Relaxed structures from a DFT study of 1,3-dimethylimidazol-2-ylidene adsorbed on hydroxylated α-Al2O3(0001), with 15.3 bridging OH per nm²

They can include metastable forms and reference structures, such as a clean host or a free molecule. Learned potentials proposed many of the starting structures, and made any amorphous part.

The free adsorbate (C5H8N2), relaxed in r2SCAN+rVV10:
15
C5H8N2
C 2.473 -0.273 -0.235
N 1.063 -0.001 -0.062
C 0.555 1.233 0.302
C -0.79 1.084 0.348
N -1.039 -0.233 0.01
C -2.363 -0.808 -0.068
C 0.096 -0.943 -0.254
H 2.892 0.355 -1.023
H 3.017 -0.09 0.693
H 2.572 -1.318 -0.513
H 1.175 2.093 0.492
H -1.568 1.79 0.583
H -2.869 -0.744 0.897
H -2.963 -0.291 -0.819
H -2.251 -1.851 -0.35

A slab (Al49C5H29N2O84), relaxed in r2SCAN+rVV10 with the first 35 atoms held:
169
Lattice="12.5758 0 0 -6.2879 10.891 0 0 0 28" pbc="T T F"
Al 0.001 0 5
Al 8.085 1.556 5
Al 3.594 3.112 5
Al -0.897 4.668 5
Al 7.187 6.224 5
Al 2.696 7.78 5
Al -1.796 9.335 5
O 11.002 0.59 5.137
O 1.299 1.069 5.137
O 3.871 1.453 5.137
O 6.511 2.146 5.137
O 9.383 2.625 5.137
O -0.621 3.009 5.137
O 2.019 3.702 5.137
O 4.892 4.181 5.137
O 7.464 4.565 5.137
O -2.472 5.258 5.137
O 0.401 5.737 5.137
O 2.972 6.121 5.137
O 5.612 6.814 5.137
O -4.091 7.293 5.137
O -1.519 7.677 5.137
O 1.121 8.369 5.137
O 3.994 8.848 5.137
O 6.565 9.233 5.137
O -3.37 9.925 5.137
O -0.498 10.404 5.137
O 2.074 10.789 5.137
Al 5.391 1.038 6.002
Al 0.899 2.594 6.002
Al 8.984 4.149 6.002
Al 4.492 5.705 6.002
Al 0.001 7.261 6.002
Al -4.49 8.817 6.002
Al 3.594 10.373 6.002
Al 2.695 0.519 6.281
Al 10.78 2.075 6.28
Al 6.289 3.631 6.281
Al 1.796 5.188 6.281
Al -2.693 6.742 6.281
Al 5.391 8.298 6.281
Al 0.899 9.854 6.281
O 4.272 0.067 7.282
O 6.787 0.56 7.278
O 9.598 0.932 7.279
O -0.217 1.621 7.277
O 2.296 2.115 7.278
O 5.104 2.489 7.28
O 7.87 3.176 7.282
O 10.384 3.67 7.28
O 0.613 4.044 7.277
O 3.378 4.735 7.278
O 5.893 5.226 7.278
O 8.702 5.599 7.28
O -1.115 6.291 7.279
O 1.4 6.785 7.277
O 4.211 7.157 7.279
O 6.972 7.842 7.283
O -3.092 8.34 7.279
O -0.284 8.714 7.278
O 2.48 9.4 7.281
O 4.993 9.893 7.278
O -4.776 10.266 7.279
Al 0.001 0 8.146
Al 8.085 1.553 8.15
Al 3.591 3.115 8.15
Al -0.896 4.67 8.156
Al 7.192 6.218 8.152
Al 2.698 7.777 8.153
Al -1.795 9.336 8.151
Al 5.381 1.043 8.614
Al 0.898 2.595 8.607
Al 8.988 4.147 8.614
Al 4.492 5.705 8.61
Al -0.001 7.266 8.611
Al -4.491 8.813 8.613
Al 3.588 10.37 8.61
O 8.36 0.121 9.463
O 11.181 0.468 9.467
O 1.098 0.958 9.461
O 3.856 1.681 9.466
O 6.694 2.034 9.469
O 9.201 2.518 9.47
O -0.615 3.218 9.47
O 2.201 3.606 9.459
O 4.71 4.074 9.462
O 7.468 4.784 9.466
O -2.279 5.134 9.471
O 0.213 5.635 9.457
O 2.976 6.353 9.458
O 5.803 6.693 9.47
O 8.306 7.183 9.469
O -1.52 7.906 9.462
O 1.306 8.265 9.466
O 3.81 8.743 9.469
O 6.564 9.443 9.469
O -3.198 9.815 9.477
O -0.688 10.304 9.463
Al 2.675 0.533 10.398
Al 10.787 2.066 10.388
Al 6.289 3.627 10.39
Al 1.801 5.216 10.384
Al -2.676 6.733 10.381
Al 5.391 8.275 10.388
Al 0.896 9.857 10.384
Al 8.066 1.577 10.721
Al 3.572 3.134 10.717
Al -0.885 4.67 10.735
Al 7.179 6.236 10.724
Al 2.677 7.809 10.73
Al -1.825 9.368 10.718
Al 6.25 10.867 10.711
O 4.052 0.006 11.609
O 6.942 0.448 11.614
O 9.606 1.097 11.571
O 2.367 2.061 11.578
O 5.106 2.647 11.561
O 7.666 3.096 11.632
O -2.007 3.537 11.623
H 8.414 3.717 11.65
O 0.66 4.318 11.627
O 3.191 4.668 11.611
O 6.049 5.106 11.611
H 3.945 5.281 11.633
O 8.722 5.759 11.569
O -1.305 6.205 11.616
O 1.528 6.696 11.577
H -0.536 6.8 11.64
O 4.215 7.306 11.565
O 6.772 7.753 11.636
O -2.924 8.218 11.628
O -0.285 8.897 11.571
O 2.273 9.329 11.632
O 5.132 9.745 11.611
O -4.783 10.462 11.601
H 4.783 0.644 11.654
O -0.441 1.48 11.651
H 0.409 1.938 11.677
H 1.079 3.454 11.735
H 7.522 8.369 11.669
H 3.024 9.947 11.65
H 7.358 0.154 12.428
H -1.59 3.267 12.444
H 6.439 4.806 12.435
H 1.781 6.33 12.426
H -2.467 7.886 12.405
H 5.542 9.472 12.435
H 9.768 1.379 12.47
H 2.568 1.82 12.533
H 5.245 2.855 12.484
H 8.888 6.029 12.471
H 4.382 7.563 12.471
H -0.107 9.171 12.47
H -4.659 10.846 12.474
H -2.761 10.128 13.612
H 2.325 4.033 13.714
C 2.666 1.526 14.329
C 2.015 3.875 14.746
C -2.939 10.068 14.686
H 0.928 3.959 14.806
H -3.765 9.383 14.888
N 3.031 0.513 15.158
N 2.453 2.56 15.183
H -2.042 9.704 15.19
H 2.471 4.635 15.381
C 3.035 0.899 16.483
C 2.667 2.204 16.499
H 3.305 0.232 17.284
H 2.555 2.895 17.316

A slab (Al49C5H29N2O84), relaxed in r2SCAN+rVV10 with the first 35 atoms held:
169
Lattice="12.5758 0 0 -6.2879 10.891 0 0 0 28" pbc="T T F"
Al 0.001 0 5
Al 8.085 1.556 5
Al 3.594 3.112 5
Al -0.897 4.668 5
Al 7.187 6.224 5
Al 2.696 7.78 5
Al -1.796 9.335 5
O 11.002 0.59 5.137
O 1.299 1.069 5.137
O 3.871 1.453 5.137
O 6.511 2.146 5.137
O 9.383 2.625 5.137
O -0.621 3.009 5.137
O 2.019 3.702 5.137
O 4.892 4.181 5.137
O 7.464 4.565 5.137
O -2.472 5.258 5.137
O 0.401 5.737 5.137
O 2.972 6.121 5.137
O 5.612 6.814 5.137
O -4.091 7.293 5.137
O -1.519 7.677 5.137
O 1.121 8.369 5.137
O 3.994 8.848 5.137
O 6.565 9.233 5.137
O -3.37 9.925 5.137
O -0.498 10.404 5.137
O 2.074 10.789 5.137
Al 5.391 1.038 6.002
Al 0.899 2.594 6.002
Al 8.984 4.149 6.002
Al 4.492 5.705 6.002
Al 0.001 7.261 6.002
Al -4.49 8.817 6.002
Al 3.594 10.373 6.002
Al 2.694 0.52 6.28
Al 10.78 2.074 6.282
Al 6.289 3.63 6.28
Al 1.797 5.187 6.281
Al -2.694 6.742 6.28
Al 5.39 8.299 6.281
Al 0.9 9.854 6.282
O 4.274 0.067 7.277
O 6.791 0.559 7.276
O 9.6 0.931 7.281
O -0.217 1.623 7.281
O 2.297 2.117 7.276
O 5.109 2.49 7.277
O 7.871 3.175 7.283
O 10.382 3.671 7.279
O 0.614 4.048 7.279
O 3.379 4.733 7.279
O 5.892 5.226 7.278
O 8.699 5.6 7.28
O -1.117 6.29 7.283
O 1.398 6.783 7.279
O 4.209 7.156 7.279
O 6.97 7.843 7.28
O -3.094 8.338 7.279
O -0.286 8.71 7.279
O 2.479 9.399 7.282
O 4.995 9.893 7.28
O -4.777 10.267 7.279
Al 7.187 6.221 8.146
Al -1.797 9.339 8.144
Al 0 0.002 8.157
Al 8.088 1.549 8.156
Al 3.596 3.11 8.15
Al -0.897 4.667 8.153
Al 2.696 7.778 8.151
Al 5.392 1.037 8.608
Al 0.897 2.599 8.612
Al 8.983 4.141 8.611
Al 4.488 5.703 8.609
Al -0.005 7.267 8.613
Al -4.494 8.819 8.606
Al 3.594 10.372 8.618
O -0.678 10.294 9.45
O 8.361 0.115 9.47
O 11.196 0.467 9.472
O 1.112 0.966 9.46
O 3.874 1.688 9.452
O 6.701 2.027 9.467
O 9.204 2.514 9.471
O -0.622 3.239 9.464
O 2.206 3.599 9.461
O 4.71 4.077 9.467
O 7.462 4.778 9.464
O -2.294 5.146 9.471
O 0.207 5.638 9.469
O 2.973 6.346 9.459
O 5.794 6.694 9.47
O 8.287 7.186 9.469
O -1.535 7.902 9.467
O 1.301 8.256 9.474
O 3.812 8.741 9.469
O 6.572 9.441 9.475
O -3.193 9.821 9.466
Al 2.701 0.552 10.383
Al 10.796 2.067 10.387
Al 6.292 3.606 10.386
Al 1.797 5.191 10.378
Al -2.709 6.744 10.373
Al 5.395 8.29 10.39
Al 0.896 9.845 10.415
Al 0.012 0.004 10.738
Al 8.075 1.559 10.732
Al 3.578 3.145 10.725
Al -0.926 4.703 10.729
Al 7.146 6.2 10.713
Al 2.677 7.804 10.721
Al -1.802 9.371 10.701
O 4.086 0.009 11.582
O 6.929 0.444 11.599
H 4.846 0.615 11.616
O 9.622 1.091 11.567
O -0.408 1.539 11.616
O 2.428 2.036 11.576
H 0.36 2.135 11.639
O 5.113 2.644 11.565
O 7.67 3.085 11.632
O -2.034 3.558 11.622
O 0.619 4.228 11.562
O 3.172 4.663 11.63
O 6.034 5.077 11.613
O 8.703 5.781 11.568
O -1.345 6.244 11.619
O 1.557 6.667 11.605
H -0.609 6.882 11.632
O 4.217 7.32 11.572
O -3.015 8.288 11.601
O -0.297 8.89 11.582
O 2.277 9.316 11.632
O 5.178 9.761 11.623
O -4.732 10.55 11.639
H 8.429 3.691 11.651
H 3.922 5.283 11.651
O 6.747 7.701 11.659
H 7.59 8.17 11.68
H 3.014 9.948 11.658
H -4.304 9.698 11.782
H 2.7 1.674 12.421
H -1.617 3.246 12.429
H 6.438 4.794 12.436
H 1.977 6.358 12.411
H 7.189 0.166 12.481
H 9.787 1.32 12.481
H 5.279 2.9 12.472
H 0.843 4.415 12.472
H 8.88 6.025 12.476
H 4.369 7.611 12.47
H -2.677 8.023 12.463
H -0.255 9.183 12.511
H 5.582 9.5 12.453
H -0.154 6.156 13.819
H 2.548 0.042 13.902
H 0.854 7.586 14.124
H 4.201 0.606 14.224
C -1.1 9.162 14.432
C 0.045 6.972 14.514
N -1.13 7.812 14.615
N -2.403 9.508 14.64
C -2.896 10.871 14.591
C -2.392 7.335 14.909
C -3.206 8.422 14.927
H -2.6 6.292 15.082
H -4.264 8.507 15.106
H 0.317 6.578 15.495
H 3.092 0.304 15.589

A slab (Al49C5H29N2O84), relaxed in r2SCAN+rVV10 with the first 35 atoms held:
169
Lattice="12.5758 0 0 -6.2879 10.891 0 0 0 28" pbc="T T F"
Al 0.001 0 5
Al 8.085 1.556 5
Al 3.594 3.112 5
Al -0.897 4.668 5
Al 7.187 6.224 5
Al 2.696 7.78 5
Al -1.796 9.335 5
O 11.002 0.59 5.137
O 1.299 1.069 5.137
O 3.871 1.453 5.137
O 6.511 2.146 5.137
O 9.383 2.625 5.137
O -0.621 3.009 5.137
O 2.019 3.702 5.137
O 4.892 4.181 5.137
O 7.464 4.565 5.137
O -2.472 5.258 5.137
O 0.401 5.737 5.137
O 2.972 6.121 5.137
O 5.612 6.814 5.137
O -4.091 7.293 5.137
O -1.519 7.677 5.137
O 1.121 8.369 5.137
O 3.994 8.848 5.137
O 6.565 9.233 5.137
O -3.37 9.925 5.137
O -0.498 10.404 5.137
O 2.074 10.789 5.137
Al 5.391 1.038 6.002
Al 0.899 2.594 6.002
Al 8.984 4.149 6.002
Al 4.492 5.705 6.002
Al 0.001 7.261 6.002
Al -4.49 8.817 6.002
Al 3.594 10.373 6.002
Al 2.696 0.519 6.281
Al 10.78 2.075 6.28
Al 6.288 3.631 6.281
Al 1.797 5.187 6.281
Al -2.694 6.743 6.281
Al 5.391 8.299 6.281
Al 0.898 9.854 6.281
O 4.276 0.065 7.28
O 6.79 0.559 7.277
O 9.598 0.933 7.279
O -0.218 1.621 7.28
O 2.297 2.115 7.277
O 5.107 2.49 7.279
O 7.869 3.178 7.28
O 10.382 3.672 7.278
O 0.615 4.045 7.277
O 3.378 4.734 7.28
O 5.891 5.227 7.279
O 8.7 5.601 7.279
O -1.114 6.288 7.281
O 1.4 6.783 7.279
O 4.208 7.157 7.28
O 6.97 7.844 7.281
O -3.092 8.338 7.278
O -0.283 8.712 7.279
O 2.479 9.401 7.282
O 4.992 9.894 7.28
O -4.775 10.266 7.277
Al 8.086 1.555 8.147
Al 0.003 0 8.152
Al 3.593 3.11 8.152
Al -0.895 4.666 8.15
Al 7.188 6.223 8.151
Al 2.696 7.777 8.152
Al -1.795 9.334 8.151
Al 5.385 1.038 8.612
Al 0.898 2.593 8.612
Al 8.982 4.152 8.61
Al 4.489 5.705 8.611
Al -0.003 7.262 8.612
Al -4.492 8.818 8.612
Al 3.592 10.373 8.611
O 8.364 0.121 9.467
O 11.18 0.474 9.476
O 1.109 0.957 9.457
O 3.867 1.677 9.46
O 6.698 2.034 9.463
O 9.199 2.524 9.466
O -0.624 3.234 9.458
O 2.206 3.594 9.463
O 4.706 4.077 9.468
O 7.463 4.788 9.464
O -2.289 5.146 9.471
O 0.214 5.632 9.466
O 2.972 6.344 9.467
O 5.796 6.7 9.47
O 8.298 7.187 9.466
O -1.52 7.901 9.464
O 1.305 8.257 9.471
O 3.807 8.743 9.467
O 6.565 9.454 9.466
O -3.188 9.813 9.467
O -0.681 10.3 9.463
Al 2.693 0.515 10.399
Al 10.783 2.075 10.381
Al 6.29 3.63 10.38
Al 1.797 5.183 10.387
Al -2.692 6.744 10.389
Al 5.391 8.297 10.382
Al 0.898 9.852 10.388
Al 12.563 0.017 10.724
Al 8.062 1.575 10.713
Al 3.574 3.122 10.725
Al -0.92 4.692 10.722
Al 7.165 6.245 10.724
Al 2.674 7.799 10.723
Al -1.82 9.36 10.721
O 6.944 0.444 11.614
H 4.809 0.614 11.647
O 9.598 1.118 11.594
O -0.417 1.553 11.607
O 2.427 2.006 11.57
H 0.347 2.156 11.614
O 5.124 2.648 11.551
O 7.665 3.097 11.629
O -2.03 3.554 11.627
H 8.412 3.719 11.646
O 0.623 4.213 11.559
O 3.178 4.652 11.634
O 6.042 5.109 11.613
H 3.931 5.268 11.638
O 8.706 5.764 11.57
O -1.323 6.211 11.631
O 1.549 6.666 11.609
O 4.216 7.323 11.572
O 6.766 7.768 11.63
O -2.949 8.225 11.601
O -0.279 8.881 11.571
O 2.274 9.32 11.634
O 5.151 9.775 11.621
O -4.772 10.454 11.597
O -2.219 10.877 11.618
H -0.572 6.828 11.655
H 7.521 8.383 11.653
H 3.028 9.933 11.664
H 7.361 0.149 12.427
H -1.57 3.263 12.42
H 6.45 4.813 12.43
H 1.936 6.37 12.436
H -2.579 7.967 12.447
H 5.602 9.454 12.407
H 9.68 1.527 12.456
H 2.602 1.712 12.471
H 5.323 2.848 12.463
H 0.776 4.398 12.487
H 8.877 6.031 12.473
H 4.378 7.609 12.47
H -0.129 9.165 12.472
H -4.604 10.746 12.502
H 11.401 0.556 13.605
H 3.643 3.808 13.799
H 4.04 2.161 14.376
C 1.617 1.455 14.482
C 11.904 0.523 14.573
C 3.489 3.075 14.595
N 0.279 1.611 14.68
N 2.085 2.723 14.673
H 6.171 10.482 14.658
C -0.075 2.917 14.947
C 1.081 3.63 14.944
H -1.089 3.226 15.139
H 1.266 4.673 15.141
H 11.18 0.583 15.387
H 3.831 3.477 15.55

A slab (Al49C5H29N2O84), relaxed in r2SCAN+rVV10 with the first 35 atoms held:
169
Lattice="12.5758 0 0 -6.2879 10.891 0 0 0 28" pbc="T T F"
Al 0.001 0 5
Al 8.085 1.556 5
Al 3.594 3.112 5
Al -0.897 4.668 5
Al 7.187 6.224 5
Al 2.696 7.78 5
Al -1.796 9.335 5
O 11.002 0.59 5.137
O 1.299 1.069 5.137
O 3.871 1.453 5.137
O 6.511 2.146 5.137
O 9.383 2.625 5.137
O -0.621 3.009 5.137
O 2.019 3.702 5.137
O 4.892 4.181 5.137
O 7.464 4.565 5.137
O -2.472 5.258 5.137
O 0.401 5.737 5.137
O 2.972 6.121 5.137
O 5.612 6.814 5.137
O -4.091 7.293 5.137
O -1.519 7.677 5.137
O 1.121 8.369 5.137
O 3.994 8.848 5.137
O 6.565 9.233 5.137
O -3.37 9.925 5.137
O -0.498 10.404 5.137
O 2.074 10.789 5.137
Al 5.391 1.038 6.002
Al 0.899 2.594 6.002
Al 8.984 4.149 6.002
Al 4.492 5.705 6.002
Al 0.001 7.261 6.002
Al -4.49 8.817 6.002
Al 3.594 10.373 6.002
Al 2.697 0.519 6.281
Al 10.781 2.074 6.28
Al 6.288 3.632 6.282
Al 1.798 5.186 6.28
Al -2.695 6.742 6.281
Al 5.392 8.299 6.281
Al 0.897 9.855 6.28
O 4.277 0.067 7.279
O 6.788 0.561 7.28
O 9.597 0.932 7.28
O -0.213 1.618 7.281
O 2.3 2.115 7.28
O 5.105 2.491 7.28
O 7.868 3.178 7.28
O 10.383 3.668 7.274
O 0.617 4.043 7.279
O 3.374 4.737 7.284
O 5.889 5.229 7.279
O 8.7 5.598 7.276
O -1.112 6.286 7.279
O 1.399 6.784 7.28
O 4.205 7.158 7.28
O 6.97 7.844 7.279
O -3.089 8.336 7.277
O -0.285 8.712 7.281
O 2.476 9.405 7.282
O 4.991 9.895 7.276
O -4.772 10.266 7.277
Al -0.896 4.662 8.146
Al 2.695 7.783 8.145
Al -6.282 10.884 8.149
Al 8.083 1.559 8.151
Al 3.595 3.114 8.161
Al 7.188 6.222 8.155
Al -1.798 9.337 8.155
Al 5.387 1.044 8.611
Al 0.905 2.586 8.612
Al 8.979 4.15 8.608
Al 4.488 5.711 8.614
Al -0.003 7.258 8.608
Al -4.488 8.81 8.613
Al 3.59 10.381 8.608
O 8.355 0.136 9.467
O 11.189 0.472 9.47
O 1.122 0.957 9.47
O 3.875 1.668 9.473
O 6.691 2.047 9.473
O 9.206 2.518 9.458
O -0.619 3.22 9.46
O 2.208 3.581 9.471
O 4.696 4.081 9.464
O 7.464 4.795 9.458
O -2.286 5.132 9.463
O 0.217 5.627 9.467
O 2.965 6.358 9.475
O 5.789 6.707 9.471
O 8.3 7.176 9.459
O -1.516 7.878 9.469
O 1.297 8.268 9.471
O 3.809 8.752 9.46
O 6.566 9.454 9.457
O -3.177 9.8 9.463
O -0.692 10.303 9.469
Al 2.714 0.502 10.39
Al 10.787 2.056 10.389
Al 6.285 3.665 10.392
Al 1.801 5.18 10.374
Al -2.696 6.712 10.401
Al 5.395 8.299 10.383
Al 0.889 9.888 10.377
Al -0.006 0.015 10.72
Al 8.078 1.613 10.719
Al 3.593 3.126 10.745
Al -0.925 4.647 10.711
Al 7.181 6.248 10.734
Al 2.676 7.83 10.704
Al -1.805 9.289 10.731
H 4.914 0.397 11.642
O 6.874 0.535 11.602
O 9.597 1.086 11.568
O -0.415 1.531 11.629
O 2.476 1.984 11.621
H 0.337 2.147 11.649
O 5.134 2.794 11.639
O 7.679 3.131 11.608
O 10.527 3.526 11.596
H 8.412 3.768 11.649
O 0.631 4.215 11.556
O 3.153 4.676 11.613
O 6.017 5.15 11.579
O 8.707 5.769 11.594
O -1.327 6.147 11.636
O 1.497 6.732 11.623
O 4.187 7.36 11.601
O 6.77 7.782 11.609
O -2.945 8.184 11.573
H 7.524 8.398 11.62
O -0.248 9.018 11.628
O 2.272 9.365 11.601
O 5.16 9.78 11.622
H 3.017 9.989 11.629
O -4.754 10.424 11.561
O -2.219 10.82 11.637
H 3.923 5.268 11.662
H -0.501 6.643 11.655
H 5.555 1.964 11.878
H 0.181 8.202 11.901
H 7.164 0.145 12.432
H 6.274 4.755 12.414
H 1.898 6.431 12.444
H 5.605 9.493 12.425
H 9.762 1.346 12.473
H 2.868 1.715 12.455
H -1.698 3.283 12.454
H 0.813 4.408 12.475
H 8.868 6.053 12.505
H 4.275 7.772 12.461
H -2.798 7.901 12.483
H -4.6 10.618 12.487
H 5.964 6.734 13.62
H -1.729 9.92 13.781
H -1.329 8.286 14.34
C -3.761 7.578 14.438
H 7.09 5.707 14.528
C 6.529 6.639 14.547
C -1.882 9.191 14.577
N 7.481 7.724 14.669
N -3.287 8.835 14.671
C 7.134 9.018 14.993
C -4.285 9.73 14.997
H 6.124 9.318 15.219
H -4.094 10.764 15.233
H 5.859 6.634 15.408
H -1.532 9.588 15.532
